Relaxed surfaces of V4Mg2B9 (Cmcm)

Miller indices refer to the conventional cell with roughly a = 9.5 Å, b = 18.6 Å, c = 3.0 Å. A slab's termination, or an adsorbate's site, needn't be the most stable one. Unless it was free, the lattice is the bulk crystal's, which may come from another functional.

A (331) slab (90 B, 20 Mg and 40 V atoms), relaxed in r2SCAN:
150
Lattice="10.3983 0 0 4.4378 12.3589 0 0 0 23.8341" pbc="T T F"
B 12.476 11.185 7.317
B 10.897 6.951 7.405
Mg 12.414 8.747 7.418
B 1.324 0.733 7.49
Mg 10.833 4.52 7.496
B 2.914 4.877 7.468
B 4.468 9.028 7.45
B 5.525 0.698 7.572
B 9.216 2.58 7.625
Mg 8.456 6.457 7.604
B 8.371 8.795 7.621
Mg 9.993 10.692 7.562
B 7.151 0.164 7.713
V 4.102 6.752 7.733
V 5.597 10.899 7.685
V 2.587 2.629 7.767
B 6.861 4.517 7.767
B 12.367 6.288 7.839
B 13.913 10.511 7.768
V 9.448 0.423 7.878
B 10.037 8.312 7.87
B 10.839 2.151 7.957
V 7.049 2.393 7.996
B 8.47 4.043 8.138
V 3.326 0.123 8.185
B 4.701 1.981 8.241
V 4.791 4.209 8.198
V 6.329 8.315 8.2
B 6.126 5.98 8.303
B 7.582 10.18 8.258
B 10.816 9.103 9.328
B 7.941 0.935 9.357
B 1.242 2.965 9.41
B 2.785 7.095 9.376
B 4.286 11.245 9.392
B 9.251 4.861 9.515
B 5.548 2.777 9.639
V 2.585 4.813 9.615
V 4.082 8.937 9.603
B 8.472 10.97 9.595
V 1.153 0.722 9.662
Mg 10.807 6.695 9.742
B 6.97 6.775 9.672
Mg 12.338 10.859 9.71
V 9.411 2.601 9.838
Mg 5.558 0.42 9.922
Mg 8.506 8.612 9.935
B 9.398 0.297 10.045
V 7.015 4.53 9.981
B 12.336 8.498 10.01
B 7.133 2.253 10.141
B 10.799 4.332 10.103
V 4.819 6.369 10.13
B 10.04 10.418 10.139
V 6.307 10.494 10.14
V 3.347 2.281 10.164
B 8.485 6.197 10.283
B 3.175 0.003 10.374
B 4.689 4.126 10.384
B 6.128 8.182 10.398
B 10.223 1.054 11.421
B 11.664 5.126 11.438
B 13.166 9.263 11.395
B 7.891 3.049 11.481
B 10.787 11.221 11.512
V 2.603 6.979 11.611
B 9.242 7.022 11.6
V 4.087 11.107 11.624
B 4.017 0.765 11.728
V 1.158 2.882 11.678
B 5.556 4.932 11.687
Mg 7.868 0.651 11.844
V 9.366 4.745 11.837
B 6.961 8.949 11.751
Mg 10.813 8.857 11.799
Mg 5.546 2.562 12.035
V 6.993 6.673 11.997
Mg 8.491 10.768 11.99
B 9.398 2.47 12.083
B 10.803 6.487 12.147
B 12.342 10.654 12.106
V 1.873 0.312 12.21
V 3.358 4.44 12.223
B 7.117 4.397 12.234
V 4.802 8.537 12.156
B 5.572 0.198 12.322
B 3.193 2.156 12.439
B 4.695 6.293 12.396
B 8.468 8.37 12.353
B 6.136 10.365 12.413
B 10.23 3.237 13.436
B 11.67 7.293 13.45
B 13.184 11.416 13.46
B 7.874 5.222 13.551
V 10.052 0.925 13.694
B 6.319 1.001 13.695
V 11.54 5.05 13.704
B 5.559 7.087 13.731
V 13.012 9.138 13.67
B 9.226 9.166 13.693
B 4.023 2.921 13.824
B 6.96 11.122 13.789
Mg 7.853 2.807 13.899
V 9.344 6.889 13.853
Mg 10.801 10.999 13.913
V 6.948 8.818 13.996
Mg 4.021 0.56 14.124
Mg 5.552 4.724 14.093
B 7.887 0.449 14.239
V 1.878 2.482 14.231
B 9.388 4.644 14.162
V 3.375 6.606 14.219
B 10.811 8.642 14.195
V 4.807 10.697 14.172
B 7.108 6.558 14.319
B 1.675 0.174 14.442
B 4.718 8.454 14.424
B 5.543 2.316 14.506
B 3.175 4.324 14.458
B 8.418 10.483 14.477
B 10.233 5.438 15.531
B 8.777 1.239 15.576
V 10.03 3.104 15.634
V 11.568 7.21 15.637
B 11.658 9.438 15.593
V 13.033 11.296 15.649
B 7.889 7.375 15.696
V 9.31 9.026 15.838
B 5.52 9.268 15.877
B 6.322 3.107 15.964
B 3.992 5.131 15.995
V 6.911 10.996 15.956
V 0.364 0.52 16.149
B 2.446 0.908 16.066
V 1.859 4.667 16.101
B 9.498 6.901 16.067
V 3.374 8.789 16.067
B 9.208 11.255 16.121
B 7.988 2.623 16.213
Mg 7.903 4.962 16.23
B 7.143 8.839 16.209
Mg 6.366 0.727 16.272
Mg 5.526 6.899 16.338
B 4.636 10.686 16.344
B 10.833 10.72 16.262
B 1.492 2.391 16.384
Mg 3.945 2.672 16.416
B 5.462 4.468 16.429
B 3.046 6.542 16.366
B 3.883 0.234 16.517

A (110) slab (72 B, 16 Mg and 32 V atoms), relaxed in r2SCAN with the first 60 atoms held:
120
Lattice="5.9683 0 0 0 10.3983 0 0 0 31.6008" pbc="T T F"
V 2.238 1.089 11.791
V 5.222 1.089 11.791
B 2.238 7.713 11.79
B 5.222 7.713 11.79
B 0.746 6.942 12.192
B 3.73 6.942 12.192
V 0.746 3.287 12.458
V 3.73 3.287 12.458
Mg 0.746 9.29 12.91
Mg 3.73 9.29 12.91
B 0.746 5.43 13.059
B 3.73 5.43 13.059
B 0.746 1.278 13.504
B 3.73 1.278 13.504
B 2.238 4.599 13.532
B 5.222 4.599 13.532
B 2.238 0.426 13.948
B 5.222 0.426 13.948
Mg 2.238 6.955 14.126
Mg 5.222 6.955 14.126
V 2.238 2.573 14.642
V 5.222 2.573 14.642
B 2.238 9.251 14.768
B 5.222 9.251 14.768
B 0.746 8.5 15.159
B 3.73 8.5 15.159
V 0.746 4.779 15.285
V 3.73 4.779 15.285
Mg 0.746 0.397 15.8
Mg 3.73 0.397 15.8
B 0.746 6.927 15.978
B 3.73 6.927 15.978
B 0.746 2.754 16.395
B 3.73 2.754 16.395
B 2.238 6.074 16.422
B 5.222 6.074 16.422
B 2.238 1.923 16.867
B 5.222 1.923 16.867
Mg 2.238 8.461 17.017
Mg 5.222 8.461 17.017
V 2.238 4.066 17.469
V 5.222 4.066 17.469
B 2.238 0.411 17.735
B 5.222 0.411 17.735
V 0.746 6.264 18.135
V 3.73 6.264 18.135
B 0.746 10.038 18.136
B 3.73 10.038 18.136
V 0.746 1.901 18.596
V 3.73 1.901 18.596
B 0.746 8.461 18.878
B 3.73 8.461 18.878
B 0.746 4.194 19.159
B 3.73 4.194 19.159
B 2.238 7.597 19.288
B 5.222 7.597 19.288
B 2.238 3.33 19.569
B 5.222 3.33 19.569
V 2.238 9.889 19.851
V 5.222 9.889 19.851
Mg 0.746 6.533 7.136
B 3.73 0.627 7.904
B 0.746 0.772 7.867
B 2.255 1.461 8.051
B 5.205 1.461 8.051
B 0.746 8.766 8.078
B 3.73 8.867 8.103
B 2.254 7.979 8.28
B 5.206 7.979 8.28
Mg 2.231 3.966 8.39
Mg 5.229 3.966 8.39
B 2.256 6.387 9.062
B 5.205 6.387 9.062
V 2.21 10.021 9.053
V 5.25 10.021 9.053
B 0.746 5.618 9.522
B 3.73 5.596 9.487
V 3.73 1.887 9.719
V 0.746 1.879 9.757
V 0.746 7.801 10.071
V 3.73 7.799 10.057
B 0.746 4.033 10.299
B 3.73 4.035 10.307
B 0.746 10.157 10.727
B 3.73 10.163 10.72
B 2.24 3.214 10.807
B 5.22 3.214 10.807
B 2.24 9.277 11.08
B 5.22 9.277 11.08
V 2.244 5.459 11.27
V 5.217 5.459 11.27
V 2.236 5.496 20.296
V 5.224 5.496 20.296
B 2.24 1.76 20.363
B 5.22 1.76 20.363
B 0.746 0.996 20.769
B 3.73 0.999 20.778
V 0.746 7.698 20.915
V 3.73 7.691 20.92
Mg 0.746 3.313 21.481
Mg 3.73 3.321 21.487
B 0.746 9.877 21.579
B 3.73 9.874 21.581
B 0.746 5.676 22.002
B 3.73 5.685 21.984
B 2.239 9.051 21.96
B 5.221 9.051 21.96
B 2.222 4.897 22.549
B 5.238 4.897 22.549
V 2.202 7.043 22.918
V 5.258 7.043 22.918
Mg 2.245 1.04 23.019
Mg 5.216 1.04 23.019
B 2.246 3.457 23.624
B 5.214 3.457 23.624
V 3.73 8.828 23.558
V 0.746 8.893 23.556
B 3.73 2.888 23.841
B 0.746 2.994 23.837
Mg 3.73 5.209 24.454

A (120) slab (72 B, 16 Mg and 32 V atoms), relaxed in r2SCAN with the first 46 atoms held:
120
Lattice="2.9841 0 0 0 26.6341 0 0 0 28.1835" pbc="T T F"
V 2.238 16.385 11.599
B 0.746 22.978 11.667
B 2.238 14.033 11.798
B 0.746 18.072 11.938
Mg 0.746 20.527 11.867
V 0.746 0.231 12.234
B 0.746 2.487 12.204
V 2.238 24.569 12.33
B 2.238 22.312 12.36
B 2.238 6.727 12.626
Mg 2.238 4.272 12.697
B 0.746 10.767 12.765
B 2.238 1.822 12.897
V 0.746 8.415 12.965
B 0.746 16.918 13.243
B 0.746 6.125 13.253
B 2.238 10.08 13.43
V 2.238 12.399 13.431
V 0.746 14.695 13.359
B 2.238 21.084 13.639
Mg 2.238 18.704 13.766
B 0.746 25.3 13.933
B 2.238 16.281 13.957
Mg 0.746 22.878 14.124
B 0.746 20.498 14.251
V 2.238 0.253 14.531
V 0.746 2.549 14.459
B 0.746 4.868 14.46
B 2.238 8.822 14.637
B 2.238 24.664 14.647
V 2.238 6.533 14.925
B 0.746 13.126 14.993
B 2.238 4.181 15.125
Mg 0.746 10.675 15.193
B 0.746 8.22 15.264
B 0.746 19.269 15.53
V 0.746 17.013 15.56
B 2.238 12.461 15.686
V 2.238 14.717 15.656
Mg 2.238 21.055 16.023
B 2.238 23.51 15.952
B 0.746 0.915 16.092
B 2.238 18.604 16.223
V 0.746 25.197 16.291
B 0.746 7.066 16.57
B 0.746 22.907 16.579
B 0.746 18.538 7.581
B 0.746 24.621 7.922
B 2.238 1.763 7.984
B 2.238 17.828 8.041
V 2.238 20.004 7.954
V 0.746 22.35 8.065
Mg 0.746 3.66 8.251
B 2.238 23.946 8.33
B 0.746 1.194 8.363
V 2.238 26.194 8.392
B 0.746 6.333 8.566
B 2.238 5.61 8.919
B 0.746 12.239 8.983
V 2.238 7.812 9.139
V 0.746 10.167 9.09
Mg 2.238 14.12 9.148
B 2.238 16.53 9.21
B 2.238 11.694 9.512
B 0.746 20.604 9.485
V 0.746 18.187 9.696
B 0.746 0.092 9.93
B 0.746 15.937 9.863
B 2.238 19.924 10.124
V 2.238 22.254 10.061
V 0.746 24.559 10.124
B 2.238 4.247 10.174
Mg 2.238 1.901 10.408
B 0.746 8.534 10.663
B 2.238 26.138 10.65
B 0.746 3.704 10.814
Mg 0.746 6.063 10.845
V 0.746 12.448 11.108
B 0.746 14.733 11.115
V 2.238 10.118 11.207
B 2.238 7.885 11.346
B 2.238 18.667 11.328
V 0.746 4.821 16.679
B 2.238 0.228 16.78
V 2.238 2.513 16.772
Mg 2.238 8.883 17.046
B 2.238 11.241 17.076
B 2.238 6.412 17.233
B 0.746 15.445 17.241
Mg 0.746 13.045 17.483
B 0.746 10.697 17.719
V 2.238 17.025 17.771
V 0.746 19.325 17.831
B 0.746 21.654 17.778
B 2.238 14.856 17.96
B 2.238 25.616 18.021
V 2.238 23.36 18.209
B 0.746 3.244 18.317
B 2.238 20.973 18.418
Mg 0.746 0.834 18.56
B 0.746 25.017 18.674
V 2.238 4.791 18.81
V 0.746 7.12 18.775
B 2.238 2.655 19.037
B 0.746 9.338 18.972
B 2.238 8.617 19.324
B 2.238 13.754 19.529
V 0.746 15.385 19.499
Mg 2.238 11.285 19.638
B 0.746 17.633 19.563
V 2.238 19.224 19.829
B 0.746 13.184 19.906
V 0.746 21.598 19.939
B 2.238 16.961 19.972
B 0.746 23.812 19.968
B 2.238 23.079 20.393
B 2.238 1.56 20.579
Mg 2.238 25.712 20.593
Mg 0.746 3.533 20.842
B 0.746 1.118 20.935

A (010) slab (36 B, 8 Mg and 16 V atoms), relaxed in r2SCAN with the first 27 atoms held:
60
Lattice="2.9841 0 0 0 9.6068 0 0 0 32.1231" pbc="T T F"
V 2.238 0 13.138
V 2.238 3.197 13.156
V 2.238 6.41 13.156
B 0.746 1.559 13.805
B 0.746 4.803 13.779
B 0.746 8.048 13.805
B 2.238 4.803 14.74
B 2.238 1.523 14.761
B 2.238 8.084 14.761
V 0.746 0 15.578
Mg 0.746 3.174 15.621
Mg 0.746 6.433 15.621
B 2.238 1.452 16.502
B 2.238 4.803 16.514
B 2.238 8.155 16.502
B 0.746 1.452 17.372
B 0.746 4.803 17.361
B 0.746 8.155 17.372
V 2.238 0 18.296
Mg 2.238 3.174 18.254
Mg 2.238 6.433 18.254
B 0.746 1.523 19.113
B 0.746 4.803 19.134
B 0.746 8.084 19.113
B 2.238 1.559 20.069
B 2.238 4.803 20.095
B 2.238 8.048 20.069
B 2.238 0 7.486
B 2.238 3.446 7.596
B 2.238 6.161 7.596
B 0.746 0 7.979
B 0.746 3.404 8.138
B 0.746 6.203 8.138
Mg 2.238 1.656 9.01
Mg 2.238 7.951 9.01
V 2.238 4.803 9.224
B 0.746 0 9.88
B 0.746 3.238 9.929
B 0.746 6.369 9.929
B 2.238 0 10.822
B 2.238 3.217 10.881
B 2.238 6.389 10.881
V 0.746 1.587 11.478
V 0.746 4.803 11.52
V 0.746 8.019 11.478
V 0.746 0 20.744
V 0.746 3.189 20.707
V 0.746 6.418 20.707
V 2.238 1.582 22.397
V 2.238 4.803 22.359
V 2.238 8.025 22.397
B 0.746 3.176 23.03
B 0.746 6.431 23.03
B 0.746 0 23.058
B 2.238 0 23.96
B 2.238 3.267 23.972
B 2.238 6.34 23.972
V 0.746 4.803 24.523
Mg 0.746 1.607 24.898
Mg 0.746 7.999 24.898

A (350) slab (90 B, 20 Mg and 40 V atoms), relaxed in r2SCAN with the first 72 atoms held:
150
Lattice="2.9841 0 0 0 36.6373 0 0 0 29.0395" pbc="T T F"
B 0.746 21.049 11.506
B 0.746 33.329 11.551
B 2.238 0.613 12.086
B 2.238 8.103 12.086
Mg 2.238 10.533 12.116
B 2.238 20.323 12.136
B 2.238 12.915 12.206
Mg 2.238 22.782 12.159
B 2.238 32.584 12.151
V 2.238 34.944 12.166
B 2.238 25.234 12.311
B 0.746 36.594 12.656
Mg 0.746 2.408 12.809
B 0.746 4.867 12.832
B 0.746 12.275 12.762
V 0.746 26.883 12.802
B 0.746 29.244 12.817
Mg 0.746 14.657 12.851
B 0.746 17.087 12.881
B 0.746 24.577 12.881
B 2.238 28.499 13.417
B 2.238 4.141 13.462
B 2.238 16.389 13.534
V 2.238 6.391 13.637
V 2.238 18.613 13.621
V 2.238 30.808 13.628
V 0.746 8.686 13.749
V 0.746 20.906 13.758
V 0.746 33.101 13.765
B 0.746 10.936 13.924
B 0.746 35.326 13.852
B 0.746 23.215 13.969
Mg 2.238 0.42 14.535
B 2.238 27.137 14.505
B 2.238 34.627 14.505
B 2.238 2.802 14.625
B 2.238 10.21 14.554
Mg 2.238 12.669 14.577
B 2.238 22.471 14.569
V 2.238 24.831 14.584
B 2.238 15.12 14.73
B 0.746 26.481 15.075
B 0.746 2.162 15.18
V 0.746 16.77 15.221
B 0.746 19.131 15.235
Mg 0.746 28.932 15.227
Mg 0.746 4.544 15.27
B 0.746 6.974 15.3
B 0.746 14.464 15.3
B 0.746 31.391 15.25
B 2.238 18.386 15.835
B 2.238 30.665 15.88
B 2.238 6.276 15.953
V 2.238 8.5 16.039
V 2.238 20.695 16.046
V 2.238 32.915 16.055
V 0.746 10.793 16.176
V 0.746 22.988 16.184
V 0.746 35.21 16.168
B 0.746 0.823 16.343
B 0.746 25.212 16.27
B 0.746 13.102 16.388
B 2.238 17.024 16.923
B 2.238 24.514 16.923
B 2.238 0.097 16.973
Mg 2.238 2.556 16.996
B 2.238 12.357 16.987
V 2.238 14.718 17.002
Mg 2.238 26.944 16.953
B 2.238 29.326 17.043
B 2.238 5.007 17.148
B 0.746 16.368 17.493
Mg 2.238 30.352 7.217
B 2.238 32.787 7.309
B 0.746 32.321 7.615
Mg 0.746 34.812 7.852
B 0.746 0.782 8.272
B 2.238 0.013 8.63
V 2.238 2.216 8.858
V 2.238 27.044 8.965
V 0.746 28.935 9.14
B 0.746 31.132 9.067
V 0.746 4.583 9.186
B 0.746 6.854 9.241
B 2.238 6.144 9.579
Mg 2.238 20.307 9.616
B 2.238 10.619 9.699
B 2.238 30.482 9.738
Mg 2.238 32.892 9.715
B 2.238 22.709 9.76
B 2.238 35.335 9.815
V 2.238 8.378 9.861
B 0.746 10.016 10.011
B 0.746 22.224 10.096
Mg 0.746 24.679 10.111
Mg 0.746 12.481 10.183
V 0.746 0.309 10.422
B 0.746 2.706 10.428
B 0.746 34.681 10.413
B 0.746 15.08 10.641
B 0.746 27.21 10.567
B 2.238 1.97 11.004
B 2.238 14.339 10.982
B 2.238 26.496 11.127
V 2.238 4.295 11.162
V 2.238 16.551 11.3
V 2.238 28.779 11.262
V 0.746 31.053 11.346
V 0.746 6.579 11.424
B 0.746 8.768 11.442
V 0.746 18.858 11.503
B 0.746 8.952 17.621
B 0.746 4.371 17.713
V 0.746 6.678 17.691
B 0.746 21.248 17.716
B 0.746 28.729 17.678
Mg 0.746 31.08 17.71
B 0.746 33.494 17.697
Mg 0.746 18.785 17.837
B 2.238 20.652 18.191
B 2.238 8.266 18.286
V 2.238 22.72 18.294
V 2.238 10.486 18.358
B 2.238 32.84 18.357
V 2.238 35.018 18.364
V 0.746 25.091 18.486
V 0.746 0.676 18.64
V 0.746 12.885 18.583
B 0.746 15.076 18.697
B 0.746 3.002 18.795
B 0.746 27.277 18.853
B 2.238 14.362 19.114
B 2.238 26.531 19.179
B 2.238 2.266 19.366
V 2.238 4.692 19.386
B 2.238 6.957 19.461
Mg 2.238 29.139 19.663
B 2.238 31.598 19.805
B 0.746 11.24 19.907
B 2.238 11.971 19.93
V 0.746 33.232 19.938
B 0.746 6.299 20.043
Mg 0.746 8.724 20.127
B 0.746 30.996 20.124
B 0.746 35.462 20.211
V 2.238 0.388 20.614
B 2.238 34.755 20.552
V 0.746 2.719 20.946
B 0.746 4.886 21.07
B 2.238 4.138 21.458

A (100) slab (54 B, 12 Mg and 24 V atoms), relaxed in r2SCAN:
90
Lattice="2.9841 0 0 0 18.4448 0 0 0 27.4256" pbc="T T F"
Mg 2.238 7.709 7.02
Mg 0.746 10.736 7.02
B 2.238 0.441 7.405
B 0.746 18.004 7.405
B 2.238 2.185 7.475
B 0.746 16.26 7.475
B 0.746 3.049 7.609
V 0.746 5.255 7.566
V 2.238 13.19 7.566
B 2.238 15.396 7.609
B 0.746 8.8 8.672
B 2.238 9.645 8.672
B 0.746 7.007 8.829
B 2.238 11.438 8.829
V 0.746 1.303 8.894
V 2.238 17.142 8.894
V 2.238 3.8 9.001
B 2.238 6.074 8.955
B 0.746 12.371 8.955
V 0.746 14.645 9.001
B 2.238 0.433 10.38
B 0.746 18.012 10.38
B 2.238 2.16 10.461
B 0.746 3.109 10.539
Mg 2.238 7.935 10.458
Mg 0.746 10.51 10.458
B 2.238 15.336 10.539
B 0.746 16.285 10.461
V 0.746 5.447 10.56
V 2.238 12.998 10.56
Mg 0.746 1.311 12.1
V 2.238 3.788 12.127
V 0.746 14.657 12.127
Mg 2.238 17.134 12.1
B 2.238 6.113 12.164
B 0.746 7.062 12.173
B 0.746 8.792 12.222
B 2.238 9.652 12.222
B 2.238 11.383 12.173
B 0.746 12.332 12.164
B 2.238 0.423 13.713
B 2.238 2.203 13.713
B 0.746 3.157 13.713
V 0.746 5.437 13.713
V 2.238 7.885 13.713
V 0.746 10.56 13.713
V 2.238 13.008 13.713
B 2.238 15.287 13.713
B 0.746 16.242 13.713
B 0.746 18.022 13.713
B 0.746 8.792 15.203
B 2.238 9.652 15.203
Mg 0.746 1.311 15.326
V 2.238 3.788 15.299
B 2.238 6.113 15.262
B 0.746 7.062 15.253
B 2.238 11.383 15.253
B 0.746 12.332 15.262
V 0.746 14.657 15.299
Mg 2.238 17.134 15.326
B 0.746 3.109 16.886
V 0.746 5.447 16.865
V 2.238 12.998 16.865
B 2.238 15.336 16.886
B 2.238 0.433 17.046
B 2.238 2.16 16.964
Mg 2.238 7.935 16.967
Mg 0.746 10.51 16.967
B 0.746 16.285 16.964
B 0.746 18.012 17.046
V 2.238 3.8 18.425
V 0.746 14.645 18.425
V 0.746 1.303 18.532
B 2.238 6.074 18.47
B 0.746 12.371 18.47
V 2.238 17.142 18.532
B 0.746 7.007 18.597
B 2.238 11.438 18.597
B 0.746 8.8 18.754
B 2.238 9.645 18.754
B 0.746 3.049 19.816
B 2.238 15.396 19.816
V 0.746 5.255 19.859
V 2.238 13.19 19.859
B 2.238 0.441 20.021
B 2.238 2.185 19.951
B 0.746 16.26 19.951
B 0.746 18.004 20.021
Mg 2.238 7.709 20.405
Mg 0.746 10.736 20.405

A (311) slab (90 B, 20 Mg and 40 V atoms), relaxed in r2SCAN:
150
Lattice="10.8181 0 0 -4.0829 11.2728 0 0 0 24.9331" pbc="T T F"
Mg 3.719 1.486 7.175
Mg 6.007 5.454 7.289
B -0.826 10.497 7.328
B 5.61 3.154 7.386
B -2.284 11.198 7.358
B 4.125 3.723 7.478
B 7.864 7.008 7.525
V -2.657 9.114 7.648
B 6.421 7.83 7.681
B 9.329 2.131 8.053
B 0.819 5.932 8.053
B 3.213 9.678 8.095
V 7.836 0.538 8.165
V -0.732 4.371 8.206
V 1.558 8.093 8.237
B -3.666 10.91 8.248
B 5.982 1.656 8.297
B -0.406 9.123 8.256
V 1.277 10.715 8.347
V 7.577 3.262 8.378
B 8.193 5.519 8.352
V -0.97 6.999 8.372
Mg 0.914 2.014 8.488
B 2.804 3.462 8.465
Mg 3.224 5.831 8.569
B 9.861 0.602 8.727
B 1.336 4.414 8.742
B 5.162 7.32 8.697
V 5.463 9.557 8.814
B 3.645 8.208 8.877
B 4.691 1.236 9.454
B -1.664 8.707 9.532
B 3.162 2.108 9.579
Mg 5.064 3.575 9.63
B 6.955 5.061 9.559
B -3.202 9.504 9.619
Mg -1.278 11.038 9.57
V 7.345 7.272 9.691
B 5.489 5.968 9.762
B 8.74 0.172 10.114
B 0.16 3.966 10.116
V 9.299 2.415 10.23
V 0.748 6.176 10.223
B 2.465 7.727 10.164
V 2.959 9.934 10.251
V 6.76 1.378 10.403
V -1.793 5.117 10.42
V 0.429 8.854 10.42
B 7.338 3.62 10.538
B -1.261 7.311 10.526
B 1.01 11.09 10.493
B 2.021 1.625 10.789
B 6.47 9.072 10.797
Mg 0.149 0.188 10.922
Mg 2.424 3.973 10.916
B 4.341 5.462 10.942
B 0.537 2.522 11.044
V 4.627 7.73 10.958
B 5.015 9.987 11.031
B 2.849 6.316 11.125
B 6.129 3.175 11.749
B 8.306 6.839 11.675
B -0.214 10.636 11.687
Mg 4.245 1.702 11.76
V 6.509 5.425 11.795
B 6.795 7.694 11.811
Mg -2.101 9.184 11.803
B 2.358 0.254 11.856
B 4.677 4.087 11.959
B -0.67 2.073 12.279
V -0.093 4.29 12.35
B 1.61 5.852 12.3
B 3.816 9.559 12.266
V 8.482 0.525 12.359
V 2.132 8.056 12.374
V 8.196 3.225 12.559
B 8.718 5.429 12.633
V -0.397 6.992 12.583
V 1.845 10.756 12.574
B 6.511 1.722 12.667
B 0.179 9.209 12.654
B 5.651 7.194 12.974
Mg 1.611 2.097 13.13
B 3.532 3.587 13.123
V 3.818 5.857 13.138
B -2.849 11.028 13.077
B 10.542 0.645 13.246
B 4.198 8.106 13.185
Mg 6.082 9.579 13.174
B 2.021 4.442 13.258
B 7.479 4.965 13.809
B 5.312 1.295 13.902
B -1.028 8.76 13.889
V 5.701 3.552 13.975
B 5.986 5.819 13.991
Mg 7.903 7.309 14.017
Mg -0.64 11.093 14.012
B 3.857 2.21 14.136
B -2.512 9.657 14.144
B 9.318 0.192 14.44
B 0.77 3.97 14.407
B 2.989 7.661 14.396
V 9.898 2.428 14.513
V 1.302 6.164 14.513
V 3.568 9.903 14.53
V 7.369 1.347 14.682
V -1.239 5.105 14.71
V 1.028 8.867 14.703
B 7.862 3.555 14.769
B -0.651 7.316 14.817
B 1.587 11.109 14.819
V 2.982 4.01 15.242
B 4.839 5.313 15.171
B 2.711 1.778 15.315
Mg 5.264 7.706 15.303
Mg 0.787 0.243 15.364
B 1.174 2.574 15.401
B 3.372 6.22 15.374
B 7.166 9.173 15.354
B 5.636 10.046 15.479
V 4.864 1.724 16.119
B 6.682 3.073 16.056
B 5.165 3.961 16.236
B -1.827 6.867 16.191
B 0.467 10.68 16.206
Mg 7.103 5.45 16.364
Mg -1.405 9.268 16.445
B 7.523 7.82 16.468
V 9.05 0.567 16.586
V 0.48 4.282 16.561
B 2.135 5.762 16.582
V 2.75 8.019 16.555
B 4.345 9.625 16.636
B 3.175 0.371 16.685
B -0.085 2.158 16.677
V 8.769 3.188 16.696
V 0.241 6.911 16.728
B 7.114 1.603 16.838
V 2.491 10.743 16.768
B -1.31 5.349 16.88
B 0.999 9.151 16.88
V 2.166 2.168 17.285
B 3.906 3.452 17.252
B 2.463 4.273 17.408
B 6.202 7.558 17.455
B 4.718 8.128 17.548
B 1.794 0.084 17.575
B 0.335 0.784 17.605
Mg 4.321 5.827 17.644
Mg 6.609 9.796 17.758

A (210) slab (90 B, 20 Mg and 40 V atoms), relaxed in r2SCAN with the first 71 atoms held:
150
Lattice="2.9841 0 0 0 38.1199 0 0 0 28.5852" pbc="T T F"
Mg 2.238 29.542 11.619
B 0.746 9.624 11.733
V 0.746 22.796 11.693
B 2.238 2.831 11.928
V 2.238 15.811 11.851
B 2.238 8.708 12.008
B 0.746 2.011 12.142
B 0.746 34.254 12.062
V 0.746 27.151 12.219
B 2.238 33.338 12.337
V 2.238 20.166 12.378
Mg 0.746 13.42 12.451
B 0.746 0.295 12.589
V 2.238 6.486 12.637
B 0.746 24.904 12.754
B 2.238 31.671 12.844
B 2.238 37.485 12.831
V 0.746 17.804 12.993
B 2.238 23.971 12.961
Mg 2.238 10.872 13.114
B 0.746 30.83 13.064
Mg 0.746 4.106 13.28
B 2.238 22.268 13.331
B 0.746 29.126 13.434
V 2.238 35.293 13.402
B 0.746 21.426 13.55
B 0.746 15.613 13.563
B 2.238 28.193 13.64
V 0.746 8.492 13.757
B 2.238 14.683 13.806
Mg 2.238 1.558 13.944
V 0.746 32.931 14.017
B 0.746 19.759 14.058
V 2.238 25.946 14.175
B 2.238 12.966 14.253
B 2.238 18.843 14.333
B 0.746 6.269 14.386
B 0.746 12.146 14.466
V 0.746 37.286 14.543
B 2.238 5.354 14.661
V 2.238 30.301 14.702
Mg 0.746 23.555 14.775
B 0.746 10.43 14.913
V 2.238 16.621 14.961
B 0.746 35.04 15.078
B 2.238 3.686 15.169
B 2.238 9.5 15.155
V 0.746 27.94 15.317
B 2.238 34.106 15.285
B 0.746 2.845 15.388
Mg 2.238 21.007 15.438
Mg 0.746 14.241 15.604
V 2.238 7.308 15.726
B 2.238 32.403 15.655
B 0.746 1.142 15.758
B 0.746 25.748 15.888
B 0.746 31.562 15.874
B 2.238 0.208 15.964
V 0.746 18.627 16.081
B 2.238 24.818 16.13
V 0.746 4.947 16.341
Mg 2.238 11.693 16.268
B 0.746 29.894 16.382
V 2.238 36.081 16.5
B 2.238 23.101 16.577
B 0.746 16.405 16.71
B 2.238 28.978 16.657
B 0.746 22.282 16.79
V 0.746 9.302 16.867
V 2.238 2.317 17.026
B 2.238 15.489 16.985
B 2.238 19.912 6.845
B 0.746 19.611 7.098
B 0.746 13.904 7.739
B 2.238 13.054 7.773
B 0.746 18.023 7.947
B 2.238 11.346 8.107
Mg 2.238 28.375 8.232
B 0.746 10.488 8.335
Mg 0.746 21.98 8.339
V 2.238 24.628 8.308
B 2.238 17.329 8.426
B 0.746 8.83 8.839
V 2.238 14.99 8.779
B 2.238 8.024 9.187
Mg 2.238 19.462 9.244
V 0.746 26.247 9.319
V 0.746 12.533 9.363
B 2.238 30.506 9.406
B 0.746 29.934 9.488
V 2.238 5.871 9.735
B 0.746 24.089 9.831
Mg 0.746 3.345 9.942
V 0.746 17.037 9.942
V 2.238 10.044 10.009
B 2.238 23.204 10.005
B 0.746 28.256 10.222
B 0.746 14.767 10.441
B 2.238 21.533 10.438
B 2.238 27.366 10.539
Mg 2.238 0.589 10.648
B 2.238 13.824 10.614
Mg 0.746 32.143 10.61
V 2.238 34.764 10.579
V 0.746 7.661 10.725
B 0.746 20.703 10.67
B 2.238 12.119 11
B 0.746 19.011 11.101
B 0.746 11.28 11.23
V 2.238 25.172 11.153
B 0.746 5.468 11.292
B 2.238 18.089 11.347
B 2.238 4.544 11.459
V 0.746 36.405 11.621
V 2.238 26.824 17.12
Mg 0.746 33.73 17.215
B 0.746 7.004 17.334
B 0.746 20.564 17.261
B 2.238 19.638 17.429
B 2.238 13.829 17.494
V 0.746 0.012 17.627
B 2.238 6.086 17.614
B 0.746 12.993 17.711
V 2.238 17.442 18.008
Mg 2.238 31.046 17.977
B 2.238 4.381 18.063
B 0.746 11.294 18.064
Mg 0.746 24.513 18.071
V 0.746 28.472 18.131
B 2.238 10.356 18.218
B 0.746 36.124 18.186
B 0.746 3.541 18.325
B 2.238 36.83 18.525
B 0.746 1.863 18.748
V 2.238 8.053 18.678
V 0.746 15.043 18.726
B 2.238 1.017 18.783
Mg 2.238 21.762 18.777
V 0.746 19.235 18.982
V 2.238 12.526 19.35
Mg 0.746 5.683 19.458
B 0.746 17.063 19.541
V 0.746 10.121 19.901
B 2.238 16.248 19.88
B 0.746 8.07 20.396
B 2.238 14.57 20.382
B 0.746 13.714 20.623
B 2.238 8.739 20.736
B 2.238 11.162 21.035
B 0.746 12.006 21.008
